Relaxed surfaces of BaAl2Pd3 (P6/mmm)

Miller indices refer to the conventional cell with roughly a = 5.7 Å, c = 3.9 Å. A slab's termination, or an adsorbate's site, needn't be the most stable one. Unless it was free, the lattice is the bulk crystal's, which may come from another functional.

A (0001) slab (4 Al, 2 Ba and 6 Pd atoms), relaxed in RPBE with the first 6 atoms held:
12
Lattice="5.9317 0 0 -2.9658 5.137 0 0 0 21.7876" pbc="T T F"
Pd 2.966 0 9.896
Pd -1.483 2.568 9.896
Pd 1.483 2.568 9.896
Ba 0 0 11.892
Al 2.966 1.712 11.892
Al 0 3.425 11.892
Ba 0 0 7.357
Al 2.966 1.712 7.991
Al 0 3.425 7.991
Pd 2.966 0 13.668
Pd -1.483 2.568 13.668
Pd 1.483 2.568 13.668

A (0001) slab (4 Al, 2 Ba and 6 Pd atoms), relaxed in RPBE with the first 6 atoms held:
12
Lattice="5.9317 0 0 -2.9658 5.137 0 0 0 21.7876" pbc="T T F"
Ba 0 0 6.107
Al 2.966 1.712 6.741
Al 0 3.425 6.741
Pd 2.966 0 8.646
Pd -1.483 2.568 8.646
Pd 1.483 2.568 8.646
Al 2.966 1.712 10.597
Al 0 3.425 10.597
Ba 0 0 10.821
Pd 2.966 0 12.398
Pd -1.483 2.568 12.398
Pd 1.483 2.568 12.398

A (0001) slab with H added as an adsorbate (4 Al, 2 Ba, 1 H and 6 Pd atoms), relaxed in RPBE with the first 6 atoms held:
13
Lattice="5.9317 0 0 -2.9658 5.137 0 0 0 21.7876" pbc="T T F"
Pd 2.966 0 6.87
Pd -1.483 2.568 6.87
Pd 1.483 2.568 6.87
Ba 0 0 8.646
Al 2.966 1.712 8.646
Al 0 3.425 8.646
Pd -1.468 2.578 10.655
Pd 1.468 2.578 10.655
Pd 0 5.12 10.655
Al 2.966 1.713 12.498
Al 0 3.426 12.55
Ba 0 0.009 13.197
H 0 3.388 14.225

A (0001) slab with H added as an adsorbate (4 Al, 2 Ba, 1 H and 6 Pd atoms), relaxed in RPBE with the first 6 atoms held:
13
Lattice="5.9317 0 0 -2.9658 5.137 0 0 0 21.7876" pbc="T T F"
Ba 0 0 6.107
Al 2.966 1.712 6.741
Al 0 3.425 6.741
Pd 2.966 0 8.646
Pd -1.483 2.568 8.646
Pd 1.483 2.568 8.646
Al 2.966 1.712 10.566
Al 0 3.425 10.584
Ba 0 0 10.806
Pd 2.966 0.01 12.45
Pd 1.492 2.563 12.45
Pd 4.44 2.563 12.45
H 0 3.425 13.145
